Relaxed surfaces of ZnIn2Te2O10 (P42/mnm)

Miller indices refer to the conventional cell with roughly a = 4.7 Å, c = 15.7 Å. A slab's termination, or an adsorbate's site, needn't be the most stable one. Unless it was free, the lattice is the bulk crystal's, which may come from another functional.

A (110) slab (16 In, 80 O, 16 Te and 8 Zn atoms), relaxed in r2SCAN+rVV10:
120
Lattice="6.6752 0 0 0 15.6204 0 0 0 28.1326" pbc="T T F"
O 0 6.235 7.174
O 0 9.385 7.174
O 3.338 0 7.578
O 3.338 2.997 7.659
O 3.338 12.624 7.659
O 1.376 1.48 8.795
Te 3.338 1.524 8.797
O 5.299 1.48 8.795
O 1.376 14.141 8.795
Te 3.338 14.096 8.797
O 5.299 14.141 8.795
In 0 3.049 8.996
Te 0 6.256 8.951
Te 0 9.364 8.951
In 0 12.571 8.996
Zn 0 0 9.051
In 3.338 4.561 9.116
O 1.289 4.757 9.086
O 5.386 4.757 9.086
O 1.35 7.81 9.107
O 5.325 7.81 9.107
O 1.289 10.864 9.086
O 5.386 10.864 9.086
In 3.338 11.06 9.116
Zn 3.338 7.81 9.607
O 3.338 0 10.101
O 3.338 2.798 10.274
O 3.338 12.822 10.274
O 3.338 6.171 10.562
O 3.338 9.449 10.562
O 0 6.289 10.89
O 0 9.331 10.89
O 0 0 11.12
O 0 2.933 11.103
O 0 12.687 11.103
Zn 3.338 0 12.242
Zn 0 7.81 12.234
In 0 4.729 12.325
In 0 10.891 12.325
Te 0 1.529 12.4
O 1.901 1.465 12.388
O 4.774 1.465 12.388
In 3.338 3.015 12.38
O 2.099 7.81 12.376
O 4.576 7.81 12.376
In 3.338 12.605 12.38
Te 0 14.092 12.4
O 1.901 14.155 12.388
O 4.774 14.155 12.388
O 2.084 4.802 12.466
O 4.592 4.802 12.466
Te 3.338 6.237 12.488
Te 3.338 9.384 12.488
O 2.084 10.819 12.466
O 4.592 10.819 12.466
O 0 2.974 13.639
O 0 12.647 13.639
O 0 0 13.655
O 0 6.339 13.763
O 0 9.281 13.763
O 3.338 6.339 14.369
O 3.338 9.281 14.369
O 3.338 0 14.477
O 3.338 2.974 14.493
O 3.338 12.647 14.493
Te 0 6.237 15.644
Te 0 9.384 15.644
O 1.436 1.465 15.745
Te 3.338 1.529 15.732
O 5.239 1.465 15.745
O 1.254 4.802 15.667
O 5.421 4.802 15.667
O 1.254 10.819 15.667
O 5.421 10.819 15.667
Te 3.338 14.092 15.732
O 1.436 14.155 15.745
O 5.239 14.155 15.745
In 0 3.015 15.752
In 3.338 4.729 15.807
O 1.239 7.81 15.757
O 5.437 7.81 15.757
In 3.338 10.891 15.807
In 0 12.605 15.752
Zn 0 0 15.891
Zn 3.338 7.81 15.899
O 3.338 0 17.012
O 3.338 2.933 17.029
O 3.338 12.687 17.029
O 3.338 6.289 17.243
O 3.338 9.331 17.243
O 0 6.171 17.57
O 0 9.449 17.57
O 0 2.798 17.859
O 0 12.822 17.859
O 0 0 18.032
Zn 0 7.81 18.526
In 0 4.561 19.017
O 2.049 4.757 19.047
O 4.626 4.757 19.047
O 1.988 7.81 19.025
O 4.687 7.81 19.025
O 2.049 10.864 19.047
O 4.626 10.864 19.047
In 0 11.06 19.017
Zn 3.338 0 19.082
In 3.338 3.049 19.136
In 3.338 12.571 19.136
Te 3.338 6.256 19.181
Te 3.338 9.364 19.181
Te 0 1.524 19.336
O 1.962 1.48 19.337
O 4.714 1.48 19.337
Te 0 14.096 19.336
O 1.962 14.141 19.337
O 4.714 14.141 19.337
O 0 2.997 20.473
O 0 12.624 20.473
O 0 0 20.554
O 3.338 6.235 20.958
O 3.338 9.385 20.958

A (112) slab (16 In, 80 O, 16 Te and 8 Zn atoms), relaxed in r2SCAN+rVV10:
120
Lattice="6.6752 0 0 0 16.9869 0 0 0 28.4743" pbc="T T F"
O 3.338 12.045 7.212
Te 0 8.622 7.26
O 1.253 10.046 7.476
O 5.422 10.046 7.476
In 3.338 10.029 8.036
O 3.338 14.918 8.231
O 3.338 8.011 8.363
In 0 11.589 8.459
O 1.373 13.101 8.792
Te 3.338 13.052 8.795
O 5.302 13.101 8.792
O 0 7.883 8.908
O 3.338 0.689 9.332
O 1.927 6.046 9.613
O 4.748 6.046 9.613
Zn 0 14.388 9.636
O 3.338 11.314 9.678
O 1.37 15.854 9.924
Te 3.338 15.917 9.942
O 5.305 15.854 9.924
Zn 0 5.674 10.042
Te 3.338 7.189 10.144
O 0 3.818 10.387
O 0 10.777 10.375
O 3.338 13.976 10.564
O 2.09 8.645 10.728
O 4.585 8.645 10.728
In 0 0.203 10.807
O 3.338 3.913 10.898
In 0 8.632 10.972
In 3.338 1.848 11.143
In 3.338 10.208 11.505
O 0 13.518 11.505
O 1.258 1.759 11.552
O 5.417 1.759 11.552
O 0 6.692 11.731
O 3.338 16.631 11.722
O 3.338 6.523 11.974
Te 0 3.124 12.104
Te 0 11.608 12.124
O 1.9 11.676 12.107
O 4.776 11.676 12.107
Zn 3.338 13.083 12.551
Zn 3.338 4.56 12.695
O 0 16.251 12.664
O 1.244 4.556 12.791
O 5.431 4.556 12.791
O 0 9.818 12.776
O 1.908 14.412 13.208
O 4.768 14.412 13.208
O 3.338 2.619 13.282
Te 0 14.452 13.273
Te 0 5.95 13.476
O 3.338 9.515 13.485
In 3.338 15.898 13.716
O 0 2.435 13.89
In 3.338 7.393 13.911
O 0 12.564 13.857
O 1.256 7.3 14.012
O 5.42 7.3 14.012
O 2.082 0.506 14.462
O 4.593 0.506 14.462
In 0 0.413 14.563
O 3.338 5.371 14.584
O 3.338 12.229 14.618
In 0 8.895 14.758
Te 3.338 1.856 14.999
O 0 15.278 14.989
O 0 5.187 15.192
Te 3.338 10.341 15.201
O 1.43 10.381 15.267
O 5.245 10.381 15.267
O 2.093 3.25 15.683
O 4.582 3.25 15.683
O 3.338 14.975 15.698
Zn 0 3.246 15.779
O 3.338 8.542 15.81
Zn 0 11.71 15.923
Te 3.338 4.682 16.371
O 1.438 13.117 16.368
O 5.237 13.117 16.368
Te 3.338 13.185 16.35
O 0 1.284 16.5
O 3.338 1.115 16.743
O 0 8.163 16.752
O 2.08 6.047 16.923
O 4.596 6.047 16.923
O 3.338 11.275 16.97
In 0 14.585 16.969
In 0 5.958 17.331
In 3.338 16.161 17.502
O 0 3.894 17.576
In 3.338 7.603 17.667
O 1.247 16.148 17.746
O 5.428 16.148 17.746
O 0 10.817 17.91
O 3.338 3.988 18.087
O 3.338 14.016 18.1
Te 0 0.617 18.33
Zn 3.338 2.132 18.432
Te 0 8.876 18.532
O 1.967 8.939 18.55
O 4.708 8.939 18.55
Zn 3.338 10.406 18.838
O 0 13.479 18.797
O 1.411 1.76 18.861
O 5.264 1.76 18.861
O 0 7.117 19.142
O 3.338 16.91 19.566
Te 0 11.741 19.679
O 1.964 11.692 19.682
O 4.711 11.692 19.682
In 3.338 13.204 20.016
O 0 16.782 20.111
O 0 9.875 20.243
In 0 14.764 20.438
O 2.084 14.747 20.998
O 4.591 14.747 20.998
Te 3.338 16.171 21.215
O 0 12.748 21.262

A (105) slab (16 In, 80 O, 16 Te and 8 Zn atoms), relaxed in r2SCAN+rVV10 with the first 48 atoms held:
120
Lattice="4.7201 0 0 0 28.3015 0 0 0 24.0394" pbc="T T F"
O 3.245 4.276 10.03
O 3.696 6.942 10.034
O 3.836 18.427 10.03
O 3.384 21.092 10.034
In 2.36 0.094 10.662
Te 2.36 5.803 10.735
Zn 0 8.621 10.717
Te 2.36 11.44 10.7
In 0 14.245 10.662
Te 0 19.954 10.735
Zn 2.36 22.772 10.717
Te 0 25.591 10.7
In 0 2.998 10.772
In 2.36 17.148 10.772
O 1.024 10.301 11.4
O 1.476 12.967 11.404
O 1.336 24.452 11.4
O 0.885 27.118 11.404
O 1.024 4.713 11.509
O 1.484 7.384 11.536
O 1.336 18.864 11.509
O 0.876 21.534 11.536
O 1.476 1.815 11.659
O 0.885 15.966 11.659
O 3.245 11.492 12.38
O 3.836 25.642 12.38
O 3.236 5.923 12.503
O 3.696 8.594 12.53
O 3.844 20.074 12.503
O 3.384 22.745 12.53
O 3.245 0.34 12.636
O 3.696 3.005 12.639
O 3.836 14.491 12.636
O 3.384 17.156 12.639
Te 2.36 1.867 13.34
Zn 0 4.685 13.322
Te 2.36 7.504 13.305
In 0 10.309 13.267
Te 0 16.017 13.34
Zn 2.36 18.836 13.322
Te 0 21.655 13.305
In 2.36 24.46 13.267
In 2.36 13.212 13.378
In 0 27.363 13.378
O 1.024 6.365 14.006
O 1.476 9.031 14.009
O 1.336 20.516 14.006
O 0.885 23.182 14.009
O 2.492 10.855 6.832
O 4.588 25.005 6.832
O 2.852 14.077 6.927
O 4.228 28.228 6.927
O 3.868 5.267 6.996
O 3.213 19.418 6.996
O 3.406 2.356 7.188
O 3.674 16.507 7.188
O 3.105 8.218 7.345
O 3.975 22.368 7.345
Zn 2.079 12.59 7.756
Zn 0.281 26.741 7.756
In 2.549 4.097 7.965
In 4.531 18.248 7.965
Te 4.652 1.32 8.083
In 4.505 6.782 8.097
Te 2.428 15.471 8.083
In 2.575 20.933 8.097
Te 2.255 9.609 8.158
Te 0.105 23.759 8.158
O 0.916 2.879 8.677
O 0.763 8.643 8.715
O 1.444 17.03 8.677
O 1.597 22.793 8.715
O 1.298 0.15 8.756
O 1.062 14.3 8.756
O 1.481 5.804 9.025
O 1.345 11.266 9.034
O 0.879 19.955 9.025
O 1.015 25.417 9.034
O 3.788 1.369 9.778
O 3.237 9.821 9.837
O 3.567 12.564 9.807
O 3.292 15.52 9.778
O 3.843 23.972 9.837
O 3.513 26.715 9.807
O 1.153 0.742 14.233
O 1.483 3.486 14.202
O 1.207 14.893 14.233
O 0.877 17.636 14.202
O 0.932 11.938 14.262
O 1.428 26.088 14.262
O 3.375 2.04 15.005
O 3.239 7.503 15.015
O 3.705 16.191 15.005
O 3.841 21.654 15.015
O 3.957 4.664 15.324
O 3.422 13.157 15.284
O 3.123 18.815 15.324
O 3.658 27.308 15.284
O 3.804 10.427 15.362
O 3.276 24.578 15.362
Te 2.465 3.698 15.881
In 0.215 6.524 15.943
Te 4.615 17.849 15.881
In 2.145 20.675 15.943
Te 0.068 11.987 15.956
Te 2.292 26.137 15.956
In 2.171 9.209 16.074
In 0.189 23.36 16.074
Zn 2.641 0.716 16.284
Zn 4.439 14.867 16.284
O 1.615 5.089 16.695
O 0.745 19.24 16.695
O 1.314 10.951 16.851
O 1.046 25.101 16.851
O 0.852 8.04 17.044
O 1.508 22.19 17.044
O 0.492 13.38 17.112
O 1.868 27.531 17.112
O 2.228 2.452 17.208
O 0.132 16.603 17.208

A (110) slab (24 In, 120 O, 24 Te and 12 Zn atoms), relaxed in r2SCAN+rVV10 with the first 60 atoms held:
180
Lattice="6.6752 0 0 0 15.6204 0 0 0 34.8078" pbc="T T F"
O 3.338 6.313 14.287
O 3.338 9.307 14.287
O 3.338 0 14.497
O 3.338 2.971 14.484
O 3.338 12.649 14.484
Zn 0 0 15.735
O 1.448 1.497 15.735
Te 3.338 1.541 15.735
O 5.227 1.497 15.735
In 0 3.058 15.735
O 1.251 4.839 15.735
In 3.338 4.753 15.735
O 5.424 4.839 15.735
Te 0 6.269 15.735
O 1.238 7.81 15.735
Zn 3.338 7.81 15.735
O 5.437 7.81 15.735
Te 0 9.351 15.735
O 1.251 10.781 15.735
O 5.424 10.781 15.735
In 3.338 10.868 15.735
In 0 12.563 15.735
O 1.448 14.123 15.735
Te 3.338 14.079 15.735
O 5.227 14.123 15.735
O 3.338 0 16.973
O 3.338 2.971 16.986
O 3.338 12.649 16.986
O 3.338 6.313 17.183
O 3.338 9.307 17.183
O 0 6.313 17.625
O 0 9.307 17.625
O 0 0 17.834
O 0 2.971 17.822
O 0 12.649 17.822
Zn 3.338 0 19.073
Te 0 1.541 19.073
O 1.89 1.497 19.073
O 4.785 1.497 19.073
In 3.338 3.058 19.073
In 0 4.753 19.073
O 2.087 4.839 19.073
O 4.589 4.839 19.073
Te 3.338 6.269 19.073
Zn 0 7.81 19.073
O 2.099 7.81 19.073
O 4.576 7.81 19.073
Te 3.338 9.351 19.073
O 2.087 10.781 19.073
O 4.589 10.781 19.073
In 0 10.868 19.073
In 3.338 12.563 19.073
Te 0 14.079 19.073
O 1.89 14.123 19.073
O 4.785 14.123 19.073
O 0 0 20.311
O 0 2.971 20.324
O 0 12.649 20.324
O 0 6.313 20.52
O 0 9.307 20.52
O 0 6.228 7.181
O 0 9.393 7.181
O 3.338 0 7.573
O 3.338 2.985 7.642
O 3.338 12.636 7.642
O 1.376 1.479 8.792
Te 3.338 1.521 8.793
O 5.3 1.479 8.792
O 1.376 14.141 8.792
Te 3.338 14.1 8.793
O 5.3 14.141 8.792
Zn 0 0 9.04
In 0 3.051 8.994
Te 0 6.255 8.959
Te 0 9.365 8.959
In 0 12.569 8.994
In 3.338 4.55 9.085
O 1.289 4.754 9.086
O 5.386 4.754 9.086
O 1.349 7.81 9.096
O 5.327 7.81 9.096
O 1.289 10.867 9.086
O 5.386 10.867 9.086
In 3.338 11.07 9.085
Zn 3.338 7.81 9.528
O 3.338 0 10.1
O 3.338 2.798 10.262
O 3.338 12.822 10.262
O 3.338 6.18 10.5
O 3.338 9.441 10.5
O 0 6.303 10.896
O 0 9.318 10.896
O 0 0 11.115
O 0 2.945 11.101
O 0 12.676 11.101
Zn 3.338 0 12.267
In 0 4.752 12.345
Zn 0 7.81 12.318
O 2.1 7.81 12.331
O 4.575 7.81 12.331
In 0 10.868 12.345
Te 0 1.538 12.384
O 1.899 1.466 12.385
O 4.776 1.466 12.385
In 3.338 3.014 12.368
O 2.086 4.801 12.41
O 4.59 4.801 12.41
Te 3.338 6.235 12.412
Te 3.338 9.385 12.412
O 2.086 10.82 12.41
O 4.59 10.82 12.41
In 3.338 12.607 12.368
Te 0 14.082 12.384
O 1.899 14.155 12.385
O 4.776 14.155 12.385
O 0 0 13.64
O 0 2.982 13.631
O 0 12.639 13.631
O 0 6.322 13.82
O 0 9.299 13.82
O 3.338 6.322 20.988
O 3.338 9.299 20.988
O 3.338 0 21.168
O 3.338 2.982 21.177
O 3.338 12.639 21.177
O 1.438 1.466 22.423
Te 3.338 1.538 22.424
O 5.237 1.466 22.423
In 0 3.014 22.439
O 1.252 4.801 22.398
O 5.423 4.801 22.398
Te 0 6.235 22.396
Te 0 9.385 22.396
O 1.252 10.82 22.398
O 5.423 10.82 22.398
In 0 12.607 22.439
Te 3.338 14.082 22.424
O 1.438 14.155 22.423
O 5.237 14.155 22.423
Zn 0 0 22.54
In 3.338 4.752 22.463
O 1.238 7.81 22.477
Zn 3.338 7.81 22.49
O 5.438 7.81 22.477
In 3.338 10.868 22.463
O 3.338 0 23.692
O 3.338 2.945 23.707
O 3.338 12.676 23.707
O 3.338 6.303 23.912
O 3.338 9.318 23.912
O 0 6.18 24.308
O 0 9.441 24.308
O 0 2.798 24.546
O 0 12.822 24.546
O 0 0 24.708
Zn 0 7.81 25.28
In 0 4.55 25.723
O 2.048 4.754 25.721
O 4.627 4.754 25.721
O 1.989 7.81 25.712
O 4.686 7.81 25.712
O 2.048 10.867 25.721
O 4.627 10.867 25.721
In 0 11.07 25.723
Zn 3.338 0 25.768
In 3.338 3.051 25.814
Te 3.338 6.255 25.849
Te 3.338 9.365 25.849
In 3.338 12.569 25.814
Te 0 1.521 26.014
O 1.962 1.479 26.015
O 4.713 1.479 26.015
Te 0 14.1 26.014
O 1.962 14.141 26.015
O 4.713 14.141 26.015
O 0 0 27.235
O 0 2.985 27.165
O 0 12.636 27.165
O 3.338 6.228 27.627
O 3.338 9.393 27.627
